Relaxed surfaces of TaNi8In4Te8 (P63/mmc)

Miller indices refer to the conventional cell with roughly a = 7.9 Å, c = 16.2 Å. A slab's termination, or an adsorbate's site, needn't be the most stable one. Unless it was free, the lattice is the bulk crystal's, which may come from another functional.

A (0001) slab with C added as an adsorbate (1 C, 16 In, 32 Ni, 4 Ta and 32 Te atoms), relaxed in RPBE with the first 67 atoms held:
85
Lattice="8.0483 0 0 0 13.9401 0 0 0 31.2567" pbc="T T F"
Ta 0 0.027 6.537
Te 0 2.456 7.6
Te 2.086 12.723 7.595
Te 5.962 12.723 7.595
Te 2.013 5.823 7.75
Te 6.035 5.823 7.75
Te 0 9.266 7.744
Te 4.024 9.269 7.747
Te 4.024 2.353 7.776
Ni 0 0.014 8.898
Ni 4.024 0.024 8.887
Ni 2.042 3.509 8.887
Ni 6.007 3.509 8.887
Ni 0 6.985 8.858
Ni 4.024 6.965 8.854
Ni 1.995 10.418 8.87
Ni 6.053 10.418 8.87
In 0 4.69 10.248
In 4.024 11.572 10.248
In 2.026 1.175 10.286
In 6.022 1.175 10.286
In 4.024 4.692 10.266
In 2.043 8.118 10.264
In 6.005 8.118 10.264
In 0 11.6 10.29
Ni 0 0.006 11.695
Ni 4.024 0.001 11.662
Ni 2.044 3.475 11.682
Ni 6.005 3.475 11.682
Ni 0 7.05 11.705
Ni 1.982 10.432 11.699
Ni 6.066 10.432 11.699
Ni 4.024 6.973 11.765
Te 4.024 2.303 12.81
Te 0 2.367 12.83
Te 1.965 5.792 12.825
Te 6.084 5.792 12.825
Te 4.024 9.347 12.837
Te 2.048 12.759 12.827
Te 6 12.759 12.827
Te 0 9.318 12.859
Ta 0 0.002 14.35
Ta 4.024 6.968 14.406
Te 2.06 1.178 15.932
Te 5.989 1.178 15.932
Te 4.024 4.604 15.926
Te 0 4.667 15.947
Te 1.976 8.151 15.93
Te 6.072 8.151 15.93
Te 0 11.563 15.92
Te 4.024 11.593 15.898
Ni 0 13.937 16.992
Ni 1.98 3.495 17.075
Ni 6.068 3.495 17.075
Ni 0 6.969 17.095
Ni 4.024 6.964 17.062
Ni 2.042 10.478 17.058
Ni 6.006 10.478 17.058
Ni 4.024 13.86 17.052
In 0 2.278 18.491
In 4.024 2.28 18.508
In 1.998 5.795 18.471
In 6.05 5.795 18.471
In 0 9.338 18.509
In 4.024 9.311 18.467
In 1.981 12.792 18.493
In 6.067 12.792 18.493
Ni 6.03 3.359 19.766
Ni 4.001 6.956 19.849
Ni 0.001 0.006 19.902
Ni 4.045 0.001 19.917
Ni 2.01 3.463 19.9
Ni 8.015 6.97 19.909
Ni 6.027 10.455 19.943
Ni 2.047 10.558 19.867
Te 2.012 1.142 21.016
Te 4.146 4.523 20.952
Te 1.961 8.273 20.952
Te 8.047 11.645 21.013
Te 6.058 1.146 21.052
Te 5.995 8.123 21.124
Te 4.039 11.644 21.05
Te 0.43 4.885 21.416
Ta 3.642 6.743 22.42
C 2.017 5.803 22.476

A (0001) slab (16 In, 32 Ni, 4 Ta and 32 Te atoms), relaxed in RPBE with the first 67 atoms held:
84
Lattice="8.0483 0 0 0 13.9401 0 0 0 31.2567" pbc="T T F"
Ta 0 0.027 6.537
Te 0 2.456 7.6
Te 2.086 12.723 7.595
Te 5.962 12.723 7.595
Te 2.013 5.823 7.75
Te 6.035 5.823 7.75
Te 0 9.266 7.744
Te 4.024 9.269 7.747
Te 4.024 2.353 7.776
Ni 0 0.014 8.898
Ni 4.024 0.024 8.887
Ni 2.042 3.509 8.887
Ni 6.007 3.509 8.887
Ni 0 6.985 8.858
Ni 4.024 6.965 8.854
Ni 1.995 10.418 8.87
Ni 6.053 10.418 8.87
In 0 4.69 10.248
In 4.024 11.572 10.248
In 2.026 1.175 10.286
In 6.022 1.175 10.286
In 4.024 4.692 10.266
In 2.043 8.118 10.264
In 6.005 8.118 10.264
In 0 11.6 10.29
Ni 0 0.006 11.695
Ni 4.024 0.001 11.662
Ni 2.044 3.475 11.682
Ni 6.005 3.475 11.682
Ni 0 7.05 11.705
Ni 1.982 10.432 11.699
Ni 6.066 10.432 11.699
Ni 4.024 6.973 11.765
Te 4.024 2.303 12.81
Te 0 2.367 12.83
Te 1.965 5.792 12.825
Te 6.084 5.792 12.825
Te 4.024 9.347 12.837
Te 2.048 12.759 12.827
Te 6 12.759 12.827
Te 0 9.318 12.859
Ta 0 0.002 14.35
Ta 4.024 6.968 14.406
Te 2.06 1.178 15.932
Te 5.989 1.178 15.932
Te 4.024 4.604 15.926
Te 0 4.667 15.947
Te 1.976 8.151 15.93
Te 6.072 8.151 15.93
Te 0 11.563 15.92
Te 4.024 11.593 15.898
Ni 0 13.937 16.992
Ni 1.98 3.495 17.075
Ni 6.068 3.495 17.075
Ni 0 6.969 17.095
Ni 4.024 6.964 17.062
Ni 2.042 10.478 17.058
Ni 6.006 10.478 17.058
Ni 4.024 13.86 17.052
In 0 2.278 18.491
In 4.024 2.28 18.508
In 1.998 5.795 18.471
In 6.05 5.795 18.471
In 0 9.338 18.509
In 4.024 9.311 18.467
In 1.981 12.792 18.493
In 6.067 12.792 18.493
Ni 0 0.004 19.9
Ni 1.983 3.461 19.871
Ni 6.065 3.46 19.87
Ni 0 6.948 19.866
Ni 4.024 6.956 19.858
Ni 2.027 10.492 19.887
Ni 6.022 10.491 19.887
Ni 4.024 13.926 19.9
Te 2.011 1.146 21.007
Te 6.038 1.146 21.007
Te -0.001 4.62 20.974
Te 0 11.644 21.011
Te 4.024 11.644 21.007
Te 4.024 4.515 21.154
Te 1.936 8.189 21.161
Te 6.112 8.188 21.162
Ta 4.024 6.946 22.219
